Relaxed structures: P4132 Nb3Al2C(100) on P4/mbm Hf3Si2(100)

1 cell of Nb3Al2C(100) on 2 of Hf3Si2(100), with [001] along [010]; the film is strained by +2.9% and −1.3% in the plane and −0.5% along its normal. The learned potential PET-MAD placed the film on the substrate, for up to three pairs of terminations. DFT then relaxed up to 6 Å on each side of the interface, with the rest of the substrate held and the rest of the film rigid, and the same atoms of each slab alone.

The strained slab of P4132 Nb3Al2C(100) alone (14 Al, 7 C and 21 Nb atoms), relaxed in r2SCAN+rVV10:
42
Lattice="0 6.9865 0 -7.2888 0 0 0 0 25.6" pbc="T T F"
C -2.319 1.028 7.028
Nb -5.338 5.06 7.073
Al -0.815 3.986 7.186
Nb -3.42 2.695 7.309
Nb -2.838 6.223 7.805
Al -5.458 0.607 8.104
C -4.041 4.413 8.5
Nb -1.022 1.48 8.622
Al -7.286 5.797 8.936
Nb -5.902 3.213 9.057
Nb -2.302 3.817 9.682
Al -3.681 1.279 9.893
C -0.427 2.706 10.289
Nb -4.652 5.589 10.298
Al -1.846 6.519 10.631
Nb -6.466 0.921 10.864
Nb -7.127 4.408 11.486
Al -4.473 3.038 11.658
Nb -1.655 2.064 12.024
C -5.888 6.171 12.065
Al -2.64 4.765 12.435
Nb -4.054 0.339 12.614
Nb -0.41 6.705 13.243
Al -6.29 2.281 13.399
C -2.227 0.886 13.799
Nb -5.285 4.98 13.819
Al -0.829 4.02 14.193
Nb -3.455 2.638 14.379
Nb -2.815 6.139 15.017
Al -5.463 0.534 15.188
Nb -0.983 1.469 15.565
C -4.052 4.368 15.576
Al -7.27 5.795 15.973
Nb -5.9 3.201 16.066
Nb -2.232 3.764 16.789
Al -3.68 1.273 17.017
Nb -4.691 5.61 17.163
C -0.428 2.655 17.382
Nb -6.488 1.011 17.83
Al -1.772 6.376 17.759
Nb -7.031 4.379 18.362
Al -4.549 3.202 18.597

The interface (14 Al, 7 C, 24 Hf, 21 Nb and 16 Si atoms), relaxed in r2SCAN+rVV10:
82
Lattice="0 6.9865 0 -7.2888 0 0 0 0 40.32" pbc="T T F"
Hf -3.645 0.05 7.319
Hf -0.001 0.05 7.319
Si -3.645 2.673 8.068
Si -0.001 2.673 8.068
Hf -5.468 4.725 8.454
Hf -1.824 4.725 8.454
Hf -5.466 1.208 9.496
Hf -1.822 1.208 9.496
Si -3.644 6.121 9.844
Si 0 6.121 9.844
Hf -3.646 3.501 10.705
Hf -0.001 3.501 10.705
Si -3.644 0.863 11.575
Si 0.001 0.863 11.575
Hf -5.467 5.775 11.921
Hf -1.823 5.775 11.921
Hf -5.467 2.283 12.98
Hf -1.822 2.283 12.98
Si -3.644 4.357 13.326
Si 0 4.357 13.326
Hf -3.644 0 14.19
Hf 0 0 14.19
Si -3.644 2.629 15.054
Si 0 2.629 15.054
Hf -5.462 4.69 15.405
Hf -1.81 4.703 15.415
Hf -5.48 1.215 16.486
Hf -1.817 1.186 16.474
Si -7.253 6.117 16.844
Si -3.654 6.12 16.808
Hf -3.61 3.48 17.628
Hf -0.073 3.498 17.737
Si -3.657 0.877 18.496
Si -0.039 0.883 18.623
Hf -1.781 5.816 18.839
Hf -5.473 5.794 18.971
Hf -5.513 2.362 19.921
Si -3.499 4.309 20.119
Hf -2.007 2.012 20.262
Si -0.125 4.414 20.524
Nb -7.091 0.024 21.254
C -3.847 2.94 21.342
Al -2.565 6.189 21.584
Nb -5.22 4.707 21.94
Nb -4.555 1.203 22.43
Al -7.231 2.645 22.46
C -5.818 6.483 23.015
Nb -2.74 3.538 23.084
Al -1.716 0.894 23.349
Nb -0.361 5.286 23.498
Nb -3.96 5.932 24.188
Al -5.414 3.322 24.366
Nb -6.401 0.659 24.764
C -2.141 4.785 24.754
Al -3.553 1.62 25.116
Nb -0.906 3.008 25.312
Nb -1.554 6.507 25.939
Al -6.198 5.115 26.125
C -0.329 1.273 26.529
Nb -3.381 4.163 26.489
Al -4.373 6.851 26.897
Nb -5.787 2.425 27.076
Nb -2.142 1.804 27.704
Al -0.734 4.367 27.86
Nb -7.018 0.079 28.281
C -3.96 2.972 28.261
Al -2.561 6.106 28.654
Nb -5.188 4.724 28.84
Nb -4.548 1.238 29.478
Al -7.196 2.62 29.65
Nb -2.716 3.555 30.026
C -5.785 6.454 30.038
Al -1.714 0.894 30.435
Nb -0.344 5.287 30.527
Nb -3.965 5.85 31.251
Al -5.412 3.359 31.479
Nb -6.424 0.709 31.625
C -2.16 4.741 31.843
Al -3.505 1.475 32.221
Nb -0.932 3.097 32.291
Nb -1.475 6.465 32.824
Al -6.282 5.287 33.058

The interface (14 Al, 7 C, 24 Hf, 21 Nb and 16 Si atoms), relaxed in r2SCAN+rVV10:
82
Lattice="0 6.9865 0 -7.2888 0 0 0 0 38.4" pbc="T T F"
Si -7.288 2.727 6.506
Si -3.643 2.727 6.506
Hf -5.468 4.595 6.912
Hf -1.823 4.595 6.912
Hf -5.468 1.242 7.824
Hf -1.823 1.242 7.824
Si -3.645 6.122 8.158
Si 0 6.122 8.158
Hf -3.646 3.494 9.108
Hf -0.002 3.494 9.108
Si -3.644 0.864 9.9
Si 0 0.864 9.9
Hf -5.467 5.783 10.267
Hf -1.823 5.783 10.267
Hf -5.467 2.263 11.346
Hf -1.822 2.263 11.346
Si -3.644 4.357 11.681
Si 0 4.357 11.681
Hf -3.644 0 12.546
Hf 0 0 12.546
Si -3.644 2.629 13.41
Si 0 2.629 13.41
Hf -5.467 4.703 13.756
Hf -1.822 4.703 13.756
Hf -5.46 1.201 14.835
Hf -1.831 1.214 14.842
Si -3.646 6.11 15.198
Si -0.007 6.114 15.19
Hf -7.236 3.498 16.038
Hf -3.701 3.492 16.049
Si -7.271 0.883 16.872
Si -3.669 0.857 16.948
Hf -1.854 5.722 17.259
Hf -5.476 5.797 17.265
Hf -1.863 2.393 18.158
Hf -5.462 2.211 18.486
Si -7.2 4.256 18.749
Si -3.763 4.35 18.724
Hf -0.107 6.885 19.389
Hf -3.21 0.272 19.834
Al -1.816 4.8 20.296
Nb -0.512 2.332 20.658
Nb -3.924 2.962 21.035
Al -5.591 0.488 21.325
C -2.345 1.657 21.639
Nb -6.467 4.711 21.596
Al -3.727 5.582 22.125
Nb -1.105 6.954 22.225
Nb -1.688 3.48 22.905
Al -6.343 2.159 23.082
Nb -3.549 1.148 23.407
C -0.412 5.17 23.386
Al -4.496 3.827 23.828
Nb -5.942 6.375 24.01
Nb -2.242 5.773 24.627
Al -0.859 1.335 24.815
Nb -7.155 4.022 25.23
C -4.101 6.92 25.168
Al -2.691 3.064 25.574
Nb -5.335 1.706 25.767
Nb -4.689 5.189 26.393
Al -0.051 6.568 26.589
Nb -2.867 0.528 26.947
C -5.929 3.441 26.981
Al -1.874 4.838 27.332
Nb -0.464 2.28 27.516
Nb -4.102 2.919 28.169
Al -5.531 0.335 28.323
C -2.27 1.74 28.691
Nb -6.503 4.644 28.707
Al -3.696 5.581 29.122
Nb -1.036 6.964 29.252
Nb -1.679 3.483 29.906
Al -6.279 2.08 30.105
Nb -3.482 1.091 30.357
C -0.443 5.208 30.428
Al -4.409 3.952 31.034
Nb -6.067 6.394 31.13
C -4.026 6.137 31.3
Nb -2.035 5.86 31.689
Al -0.975 1.413 31.807
Nb -7.061 3.959 31.963

The strained slab of P4132 Nb3Al2C(100) alone (14 Al, 7 C and 21 Nb atoms), relaxed in r2SCAN+rVV10:
42
Lattice="0 6.9865 0 -7.2888 0 0 0 0 25.6" pbc="T T F"
Al -1.751 4.771 6.994
Nb -0.565 2.393 7.268
Al -5.73 0.417 7.831
Nb -4.032 2.868 7.751
C -2.371 1.703 8.177
Nb -6.546 4.613 8.449
Al -3.767 5.593 8.567
Nb -1.128 0.031 8.855
Nb -1.737 3.432 9.556
Al -6.364 2.103 9.654
Nb -3.555 1.143 10.005
C -0.526 5.196 10.041
Al -4.537 3.831 10.412
Nb -5.991 6.405 10.58
Nb -2.303 5.77 11.244
Al -0.896 1.33 11.413
Nb -7.181 4.017 11.827
C -4.142 6.904 11.765
Al -2.739 3.054 12.193
Nb -5.369 1.68 12.375
Nb -4.726 5.174 12.999
Al -0.088 6.553 13.194
Nb -2.904 0.513 13.552
C -5.966 3.426 13.586
Al -1.911 4.823 13.937
Nb -0.502 2.264 14.121
Nb -4.139 2.903 14.774
Al -5.569 0.319 14.929
C -2.308 1.725 15.296
Nb -6.54 4.629 15.313
Al -3.733 5.565 15.727
Nb -1.073 6.948 15.857
Nb -1.717 3.468 16.511
Al -6.316 2.065 16.71
Nb -3.519 1.076 16.963
C -0.48 5.192 17.033
Al -4.447 3.937 17.639
Nb -6.104 6.378 17.736
C -4.063 6.122 17.905
Nb -2.072 5.845 18.294
Al -1.012 1.397 18.412
Nb -7.098 3.944 18.568
